Relaxed structures: P21/m ZrTe3(001) on Imma Zn2SnO4(001) [spinel (100)]

3 cells of ZrTe3(001) on 2 of Zn2SnO4(001), with [100] along [100]; the film is strained by +4.7% and +1.2% in the plane and −1.6% along its normal. The learned potential PET-MAD placed the film on the substrate, for up to three pairs of terminations. DFT then relaxed up to 6 Å on each side of the interface, with the rest of the substrate held and the rest of the film rigid, and the same atoms of each slab alone.

The interface (96 O, 24 Sn, 36 Te, 48 Zn and 12 Zr atoms), relaxed in r2SCAN+rVV10:
216
Lattice="5.9844 0 0 0 12.4719 0 0 0 57.6" pbc="T T F"
O 1.316 1.557 7.121
O 4.663 1.557 7.12
O 1.336 4.676 7.058
O 4.644 4.676 7.055
O 1.316 7.793 7.121
O 4.663 7.793 7.12
O 1.336 10.912 7.058
O 4.644 10.912 7.055
Sn 5.982 3.121 7.267
Sn 5.983 6.23 7.267
Sn 5.982 9.357 7.267
Sn 5.983 12.466 7.267
Zn 2.992 4.674 8.235
Zn 2.992 10.91 8.235
O 5.979 0.104 9.273
Zn 1.52 1.557 9.267
Zn 4.455 1.558 9.262
O 5.981 3.012 9.274
O 5.979 6.34 9.273
Zn 1.52 7.793 9.267
Zn 4.455 7.794 9.262
O 5.981 9.248 9.274
O 2.989 0.082 9.388
O 2.988 3.032 9.389
O 2.989 6.318 9.388
O 2.988 9.268 9.389
Zn -0.001 4.676 10.3
Zn -0.001 10.912 10.3
Sn 2.992 -0.001 11.439
O 1.601 1.558 11.434
O 4.383 1.558 11.435
Sn 2.993 3.117 11.439
Sn 2.992 6.235 11.439
O 1.601 7.794 11.434
O 4.383 7.794 11.435
Sn 2.993 9.353 11.439
O 1.602 4.675 11.48
O 4.38 4.677 11.479
O 1.602 10.911 11.48
O 4.38 10.912 11.479
Zn 0 1.559 12.663
Zn 0 7.795 12.663
O 2.992 3.224 13.479
O 2.992 6.13 13.479
O 2.992 9.46 13.479
O 2.992 12.366 13.479
Zn 1.496 4.677 13.606
Zn 4.488 4.677 13.606
Zn 1.496 10.913 13.606
Zn 4.488 10.913 13.606
O 0 3.224 13.733
O 0 6.13 13.733
O 0 9.46 13.733
O 0 12.366 13.733
Zn 2.992 1.559 14.549
Zn 2.992 7.795 14.549
Sn 0 0 15.771
O 1.399 1.559 15.777
O 4.585 1.559 15.777
Sn 0 3.118 15.771
O 1.399 4.677 15.765
O 4.585 4.677 15.765
Sn 0 6.236 15.771
O 1.399 7.795 15.777
O 4.585 7.795 15.777
Sn 0 9.354 15.771
O 1.399 10.913 15.765
O 4.585 10.913 15.765
Zn 2.992 4.677 16.993
Zn 2.992 10.913 16.993
O 0 0.106 17.809
O 0 3.013 17.809
O 0 6.341 17.809
O 0 9.248 17.809
Zn 1.496 1.559 17.936
Zn 4.488 1.559 17.936
Zn 1.496 7.795 17.936
Zn 4.488 7.795 17.936
O 2.992 0.106 18.063
O 2.992 3.013 18.063
O 2.992 6.341 18.063
O 2.992 9.248 18.063
Zn 0 4.677 18.879
Zn 0 10.913 18.879
Sn 2.992 0 20.101
O 1.593 1.559 20.095
O 4.391 1.559 20.095
Sn 2.992 3.118 20.101
O 1.593 4.677 20.107
O 4.391 4.677 20.107
Sn 2.992 6.236 20.101
O 1.593 7.795 20.095
O 4.391 7.795 20.095
Sn 2.992 9.354 20.101
O 1.593 10.913 20.107
O 4.391 10.913 20.107
Zn 0 1.559 21.323
Zn 0 7.795 21.323
O 2.992 3.224 22.139
O 2.992 6.13 22.139
O 2.992 9.46 22.139
O 2.992 12.366 22.139
Zn 1.496 4.677 22.266
Zn 4.488 4.677 22.266
Zn 1.496 10.913 22.266
Zn 4.488 10.913 22.266
O 0 3.224 22.393
O 0 6.13 22.393
O 0 9.46 22.393
O 0 12.366 22.393
Zn 2.992 1.559 23.209
Zn 2.992 7.795 23.209
Sn 0 0 24.43
O 1.399 1.559 24.436
O 4.585 1.559 24.436
Sn 0 3.118 24.43
O 1.399 4.677 24.425
O 4.585 4.677 24.425
Sn 0 6.236 24.43
O 1.399 7.795 24.436
O 4.585 7.795 24.436
Sn 0 9.354 24.43
O 1.399 10.913 24.425
O 4.585 10.913 24.425
Zn 2.992 4.677 25.652
Zn 2.992 10.913 25.652
O 5.973 0.112 26.464
O 5.983 3.008 26.465
O 0.024 6.34 26.465
O 0.016 9.239 26.462
Zn 1.496 1.55 26.584
Zn 4.483 1.564 26.631
Zn 1.526 7.769 26.573
Zn 4.513 7.795 26.579
O 2.973 0.1 26.732
O 2.968 3.015 26.723
O 3.043 6.335 26.712
O 3.004 9.234 26.68
Zn 0.039 4.669 27.524
Zn 5.977 10.914 27.509
Sn 3.087 6.227 28.749
O 1.67 7.775 28.72
O 4.424 7.812 28.746
Sn 3.011 9.373 28.697
O 1.58 10.885 28.738
O 4.376 10.917 28.721
O 1.568 1.555 28.77
O 4.326 1.575 28.772
Sn 2.942 3.144 28.757
O 4.432 4.635 28.76
O 1.628 4.743 28.752
Sn 2.963 12.469 28.777
Zn 0.176 7.59 29.959
Zn 0.168 1.32 30.128
O 2.835 3.379 30.809
Zn 4.818 4.519 30.833
O 3.228 6.252 30.815
O 2.877 9.559 30.769
Zn 1.193 10.57 30.842
O 3.121 12.467 30.813
Zn 4.507 10.934 30.872
O 0.109 5.962 31.033
O 5.622 9.15 31.028
Zn 1.672 4.925 31.061
O 0.072 12.079 31.057
Zn 3.806 1.704 31.35
O 5.446 2.7 31.282
Zn 3.968 7.986 31.345
Te 1.107 0.27 33.958
Te 4.344 0.292 34.038
Te 1.182 4.409 34.02
Te 4.416 4.43 34.047
Te 1.092 8.588 33.996
Te 4.326 8.495 34.072
Zr 5.782 2.32 35.697
Zr 5.787 6.476 35.724
Zr 5.758 10.688 35.688
Te 2.773 2.332 36.811
Te 2.771 6.488 36.823
Te 2.757 10.662 36.802
Te 5.768 0.255 37.842
Te 5.781 4.402 37.844
Te 5.76 8.59 37.827
Zr 2.772 0.258 38.952
Zr 2.772 4.415 38.952
Zr 2.772 8.573 38.952
Te 4.169 2.334 40.585
Te 4.169 6.492 40.585
Te 4.169 10.649 40.585
Te 1.424 2.343 40.667
Te 1.424 6.5 40.667
Te 1.424 10.657 40.667
Te 5.722 0.281 43.929
Te 5.722 4.439 43.929
Te 5.722 8.596 43.929
Te 2.985 0.238 44.035
Te 2.985 4.396 44.035
Te 2.985 8.553 44.035
Zr 4.383 2.329 45.658
Zr 4.383 6.486 45.658
Zr 4.383 10.643 45.658
Te 1.381 2.341 46.764
Te 1.381 6.499 46.764
Te 1.381 10.656 46.764
Te 4.389 0.255 47.795
Te 4.389 4.412 47.795
Te 4.389 8.569 47.795
Zr 1.389 0.26 48.912
Zr 1.389 4.417 48.912
Zr 1.389 8.575 48.912
Te 2.785 2.331 50.547
Te 2.785 6.489 50.547
Te 2.785 10.646 50.547
Te 0.045 2.345 50.605
Te 0.045 6.502 50.605
Te 0.045 10.659 50.605

The strained slab of P21/m ZrTe3(001) alone (36 Te and 12 Zr atoms), relaxed in r2SCAN+rVV10:
48
Lattice="5.9844 0 0 0 12.4719 0 0 0 30.24" pbc="T T F"
Te 1.154 0.275 6.811
Te 4.394 0.279 6.845
Te 1.155 4.431 6.813
Te 4.395 4.436 6.844
Te 1.152 8.589 6.808
Te 4.392 8.594 6.852
Zr 5.777 2.355 8.517
Zr 5.777 6.512 8.517
Zr 5.777 10.67 8.517
Te 2.779 2.351 9.624
Te 2.779 6.508 9.624
Te 2.778 10.665 9.624
Te 5.78 8.591 10.649
Te 5.78 0.276 10.65
Te 5.779 4.433 10.65
Zr 2.781 0.271 11.763
Zr 2.781 4.429 11.763
Zr 2.781 8.586 11.763
Te 4.179 2.348 13.396
Te 4.179 6.505 13.396
Te 4.179 10.662 13.396
Te 1.434 2.356 13.478
Te 1.434 6.513 13.478
Te 1.434 10.671 13.478
Te 5.731 0.295 16.74
Te 5.731 4.452 16.74
Te 5.731 8.609 16.74
Te 2.994 0.252 16.847
Te 2.994 4.409 16.847
Te 2.994 8.566 16.847
Zr 4.393 2.342 18.47
Zr 4.393 6.499 18.47
Zr 4.393 10.657 18.47
Te 1.39 2.355 19.575
Te 1.39 6.512 19.575
Te 1.39 10.669 19.575
Te 4.399 0.268 20.606
Te 4.399 4.425 20.606
Te 4.399 8.582 20.606
Zr 1.398 0.273 21.723
Zr 1.398 4.431 21.723
Zr 1.398 8.588 21.723
Te 2.795 2.345 23.358
Te 0.055 2.358 23.416
Te 0.055 6.516 23.416
Te 2.795 6.502 23.358
Te 0.055 10.673 23.416
Te 2.795 10.659 23.358

The interface (96 O, 24 Sn, 36 Te, 48 Zn and 12 Zr atoms), relaxed in r2SCAN+rVV10:
216
Lattice="5.9844 0 0 0 12.4719 0 0 0 57.6" pbc="T T F"
Zn 2.978 4.676 6.953
Zn 2.978 10.912 6.953
O 5.98 0.123 7.202
O 5.983 2.992 7.203
O 5.98 6.359 7.202
O 5.983 9.228 7.203
Zn 1.309 1.557 7.345
Zn 4.669 1.558 7.339
Zn 1.309 7.793 7.345
Zn 4.669 7.794 7.339
O 2.989 0.202 7.392
O 2.989 2.913 7.39
O 2.989 6.438 7.392
O 2.989 9.149 7.39
Zn 5.981 4.676 8.068
Zn 5.981 10.912 8.068
O 1.63 4.675 9.428
O 4.353 4.677 9.431
O 1.63 10.911 9.428
O 4.353 10.913 9.431
Sn 2.992 0.018 9.502
O 1.607 1.558 9.504
O 4.376 1.558 9.505
Sn 2.992 3.098 9.501
Sn 2.992 6.254 9.502
O 1.607 7.794 9.504
O 4.376 7.794 9.505
Sn 2.992 9.334 9.501
Zn 0.001 1.558 10.702
Zn 0.001 7.794 10.702
O 2.992 3.232 11.534
O 2.992 6.123 11.535
O 2.992 9.468 11.534
O 2.992 12.359 11.535
Zn 1.496 4.677 11.629
Zn 4.488 4.677 11.629
Zn 1.496 10.913 11.629
Zn 4.488 10.913 11.629
O 0 3.224 11.756
O 0 6.13 11.756
O 0 9.46 11.756
O 0 12.366 11.756
Zn 2.992 1.559 12.572
Zn 2.992 7.795 12.572
Sn 0 0 13.794
O 1.399 1.559 13.799
O 4.585 1.559 13.799
Sn 0 3.118 13.794
O 1.399 4.677 13.788
O 4.585 4.677 13.788
Sn 0 6.236 13.794
O 1.399 7.795 13.799
O 4.585 7.795 13.799
Sn 0 9.354 13.794
O 1.399 10.913 13.788
O 4.585 10.913 13.788
Zn 2.992 4.677 15.015
Zn 2.992 10.913 15.015
O 0 0.106 15.832
O 0 3.013 15.832
O 0 6.341 15.832
O 0 9.248 15.832
Zn 1.496 1.559 15.959
Zn 4.488 1.559 15.959
Zn 1.496 7.795 15.959
Zn 4.488 7.795 15.959
O 2.992 0.106 16.085
O 2.992 3.013 16.085
O 2.992 6.341 16.085
O 2.992 9.248 16.085
Zn 0 4.677 16.902
Zn 0 10.913 16.902
Sn 2.992 0 18.123
O 1.593 1.559 18.118
O 4.391 1.559 18.118
Sn 2.992 3.118 18.123
O 1.593 4.677 18.129
O 4.391 4.677 18.129
Sn 2.992 6.236 18.123
O 1.593 7.795 18.118
O 4.391 7.795 18.118
Sn 2.992 9.354 18.123
O 1.593 10.913 18.129
O 4.391 10.913 18.129
Zn 0 1.559 19.345
Zn 0 7.795 19.345
O 2.992 3.224 20.162
O 2.992 6.13 20.162
O 2.992 9.46 20.162
O 2.992 12.366 20.162
Zn 1.496 4.677 20.288
Zn 4.488 4.677 20.288
Zn 1.496 10.913 20.288
Zn 4.488 10.913 20.288
O 0 3.224 20.415
O 0 6.13 20.415
O 0 9.46 20.415
O 0 12.366 20.415
Zn 2.992 1.559 21.231
Zn 2.992 7.795 21.231
O 1.399 4.677 22.448
O 4.585 4.677 22.448
O 1.399 10.913 22.448
O 4.585 10.913 22.448
Sn 0 0 22.453
O 1.399 1.559 22.459
O 4.585 1.559 22.459
Sn 0 3.118 22.453
Sn 0 6.236 22.453
O 1.399 7.795 22.459
O 4.585 7.795 22.459
Sn 0 9.354 22.453
Zn 2.992 4.677 23.675
Zn 2.992 10.913 23.675
O 0 0.106 24.491
O 0 3.013 24.491
O 0 6.341 24.491
O 0 9.248 24.491
Zn 1.496 1.559 24.618
Zn 4.488 1.559 24.618
Zn 1.496 7.795 24.618
Zn 4.488 7.795 24.618
O 2.992 0.106 24.745
O 2.992 3.013 24.745
O 2.992 6.341 24.745
O 2.992 9.248 24.745
Zn 0 4.677 25.561
Zn 0 10.913 25.561
O 1.609 7.789 26.745
O 4.378 7.789 26.746
Sn 2.993 0.006 26.776
O 1.604 1.566 26.751
O 4.384 1.566 26.752
Sn 2.993 3.122 26.785
O 1.598 4.673 26.796
O 4.389 4.673 26.798
Sn 2.993 6.228 26.782
Sn 2.993 9.354 26.774
O 1.605 10.918 26.779
O 4.383 10.918 26.78
Zn 0.002 1.582 27.934
Zn 0.002 7.768 27.91
O 2.995 3.203 28.835
O 2.995 6.141 28.826
O 2.996 9.449 28.811
O 2.997 12.394 28.82
O 0.01 9.458 28.909
Zn 1.53 10.926 28.93
Zn 4.469 10.925 28.926
O 0.008 3.212 29.027
Zn 1.526 4.669 28.983
Zn 4.469 4.67 28.98
O 0.009 6.13 28.991
O 0.01 12.383 28.963
Zn 2.993 7.799 29.921
Zn 2.994 1.556 29.965
Sn 0.008 9.345 30.901
Sn 0.007 0.001 30.967
Sn 0.002 3.114 31.044
Sn 0.004 6.246 31.002
O 4.658 4.69 31.128
O 1.356 7.813 31.118
O 4.639 7.816 31.093
O 1.332 10.899 31.075
O 4.665 10.899 31.056
O 1.355 1.542 31.179
O 4.638 1.538 31.158
O 1.33 4.688 31.152
Te 3.079 3.045 34.142
Te 3.111 11.335 34.077
Te 5.841 3.031 34.189
Te 5.845 7.113 34.17
Te 3.083 7.194 34.165
Te 5.865 11.408 34.213
Zr 4.406 0.945 35.836
Zr 4.434 9.282 35.819
Zr 4.412 5.109 35.851
Te 1.443 0.953 36.946
Te 1.449 9.272 36.933
Te 1.443 5.111 36.952
Te 4.444 3.025 37.976
Te 4.446 7.205 37.969
Te 4.435 11.34 37.972
Zr 1.449 3.033 39.081
Zr 1.449 7.191 39.081
Zr 1.449 11.348 39.081
Te 2.846 0.952 40.715
Te 2.846 5.11 40.715
Te 2.846 9.267 40.715
Te 0.101 0.96 40.796
Te 0.101 5.118 40.796
Te 0.101 9.275 40.796
Te 4.398 3.057 44.059
Te 4.398 7.214 44.059
Te 4.398 11.371 44.059
Te 1.661 3.013 44.165
Te 1.661 7.171 44.165
Te 1.661 11.328 44.165
Zr 3.06 0.947 45.788
Zr 3.06 5.104 45.788
Zr 3.06 9.261 45.788
Te 0.057 0.959 46.894
Te 0.057 5.117 46.894
Te 0.057 9.274 46.894
Te 3.066 3.03 47.925
Te 3.066 7.187 47.925
Te 3.066 11.344 47.925
Zr 0.065 3.035 49.042
Zr 0.065 7.192 49.042
Zr 0.065 11.35 49.042
Te 1.462 0.949 50.677
Te 4.706 0.963 50.735
Te 1.462 5.106 50.677
Te 4.706 5.12 50.735
Te 1.462 9.264 50.677
Te 4.706 9.277 50.735
